Relaxed structures from a DFT study of AlI3 adsorbed on Al-terminated Al3Ta(110)

They can include metastable forms and reference structures, such as a clean host or a free molecule. Learned potentials proposed many of the starting structures, and made any amorphous part.

A slab (Al67I3Ta18), relaxed in rev-vdW-DF2 with the first 48 atoms held:
88
Lattice="10.8783 0 0 -2.7196 12.8247 0 0 0 25" pbc="T T F"
Al 1.36 2.138 6
Al 4.079 2.138 6
Al 6.799 2.138 6
Al 9.518 2.138 6
Al -1.36 6.412 6
Al 1.36 6.412 6
Al 4.079 6.412 6
Al 6.799 6.412 6
Al -1.36 10.687 6
Al 1.36 10.687 6
Al 4.079 10.687 6
Al 6.799 10.687 6
Al 0 0 7.36
Ta 2.72 0 7.36
Al 5.439 0 7.36
Ta 8.159 0 7.36
Ta 0 4.275 7.36
Al 2.72 4.275 7.36
Ta 5.439 4.275 7.36
Al 8.159 4.275 7.36
Al 0 8.55 7.36
Ta 2.72 8.55 7.36
Al 5.439 8.55 7.36
Ta 8.159 8.55 7.36
Al 1.36 2.138 8.72
Al 4.079 2.138 8.72
Al 6.799 2.138 8.72
Al 9.518 2.138 8.72
Al -1.36 6.412 8.72
Al 1.36 6.412 8.72
Al 4.079 6.412 8.72
Al 6.799 6.412 8.72
Al -1.36 10.687 8.72
Al 1.36 10.687 8.72
Al 4.079 10.687 8.72
Al 6.799 10.687 8.72
Ta 0 0 10.079
Al 2.72 0 10.079
Ta 5.439 0 10.079
Al 8.159 0 10.079
Al 0 4.275 10.079
Ta 2.72 4.275 10.079
Al 5.439 4.275 10.079
Ta 8.159 4.275 10.079
Ta 0 8.55 10.079
Al 2.72 8.55 10.079
Ta 5.439 8.55 10.079
Al 8.159 8.55 10.079
Al 1.36 2.135 11.414
Al 4.079 2.138 11.411
Al 6.796 2.136 11.415
Al 9.52 2.134 11.42
Al -1.36 6.412 11.403
Al 1.355 6.41 11.421
Al 4.082 6.409 11.419
Al 6.799 6.411 11.406
Al -1.36 10.683 11.416
Al 1.361 10.691 11.401
Al 4.079 10.691 11.402
Al 6.799 10.683 11.416
Ta 0.004 4.272 12.78
Ta 5.433 4.271 12.779
Ta 8.158 8.536 12.842
Ta 2.72 8.552 12.774
Ta 0.006 12.815 12.78
Ta 5.433 12.813 12.784
Al 5.44 0.015 12.998
Al 2.718 4.272 13.005
Al 8.159 4.267 12.989
Al 0.012 8.564 12.984
Al 5.427 8.561 12.984
Al 8.158 12.821 13.047
Al 4.078 2.133 14.048
Al 1.38 10.693 14.035
Al 4.056 10.691 14.036
Al 1.358 2.132 14.053
Al 6.802 2.135 14.059
Al 9.517 2.135 14.064
Al -1.315 6.36 14.06
Al 1.375 6.41 14.062
Al 4.064 6.408 14.061
Al 6.754 6.356 14.068
Al -1.319 10.724 14.103
Al 6.761 10.724 14.103
Al 8.155 8.578 15.52
I 8.13 6.169 16.817
I -0.753 9.883 16.848
I 6.191 9.904 16.846

A slab (Al67I3Ta18), relaxed in rev-vdW-DF2 with the first 48 atoms held:
88
Lattice="10.8783 0 0 -2.7196 12.8247 0 0 0 25" pbc="T T F"
Al 1.36 2.138 6
Al 4.079 2.138 6
Al 6.799 2.138 6
Al 9.518 2.138 6
Al -1.36 6.412 6
Al 1.36 6.412 6
Al 4.079 6.412 6
Al 6.799 6.412 6
Al -1.36 10.687 6
Al 1.36 10.687 6
Al 4.079 10.687 6
Al 6.799 10.687 6
Al 0 0 7.36
Ta 2.72 0 7.36
Al 5.439 0 7.36
Ta 8.159 0 7.36
Ta 0 4.275 7.36
Al 2.72 4.275 7.36
Ta 5.439 4.275 7.36
Al 8.159 4.275 7.36
Al 0 8.55 7.36
Ta 2.72 8.55 7.36
Al 5.439 8.55 7.36
Ta 8.159 8.55 7.36
Al 1.36 2.138 8.72
Al 4.079 2.138 8.72
Al 6.799 2.138 8.72
Al 9.518 2.138 8.72
Al -1.36 6.412 8.72
Al 1.36 6.412 8.72
Al 4.079 6.412 8.72
Al 6.799 6.412 8.72
Al -1.36 10.687 8.72
Al 1.36 10.687 8.72
Al 4.079 10.687 8.72
Al 6.799 10.687 8.72
Ta 0 0 10.079
Al 2.72 0 10.079
Ta 5.439 0 10.079
Al 8.159 0 10.079
Al 0 4.275 10.079
Ta 2.72 4.275 10.079
Al 5.439 4.275 10.079
Ta 8.159 4.275 10.079
Ta 0 8.55 10.079
Al 2.72 8.55 10.079
Ta 5.439 8.55 10.079
Al 8.159 8.55 10.079
Al 1.363 2.138 11.415
Al 4.079 2.137 11.411
Al 6.799 2.14 11.414
Al 9.517 2.141 11.421
Al -1.36 6.417 11.416
Al 1.36 6.409 11.402
Al 4.078 6.409 11.401
Al 6.8 6.417 11.416
Al -1.36 10.688 11.407
Al 1.357 10.691 11.419
Al 4.084 10.69 11.421
Al 6.799 10.687 11.402
Ta 2.726 0.003 12.778
Ta 8.155 0.003 12.78
Ta 0.006 4.287 12.784
Ta 5.434 4.284 12.781
Ta 2.719 8.547 12.774
Ta 8.159 8.564 12.842
Al 0 0.008 12.989
Al 5.441 0.003 13.005
Al 2.719 4.26 12.998
Al 8.16 4.278 13.047
Al 0.011 8.539 12.985
Al 5.427 8.535 12.984
Al 4.08 2.142 14.048
Al 1.382 6.409 14.036
Al 4.059 6.407 14.035
Al 1.357 2.14 14.059
Al 6.8 2.143 14.053
Al 9.521 2.14 14.064
Al -1.322 6.374 14.102
Al 6.758 6.376 14.104
Al -1.314 10.744 14.07
Al 1.375 10.692 14.061
Al 4.064 10.689 14.062
Al 6.754 10.738 14.058
Al 8.165 8.521 15.52
I -0.754 7.185 16.844
I 6.19 7.223 16.848
I 8.208 10.93 16.817
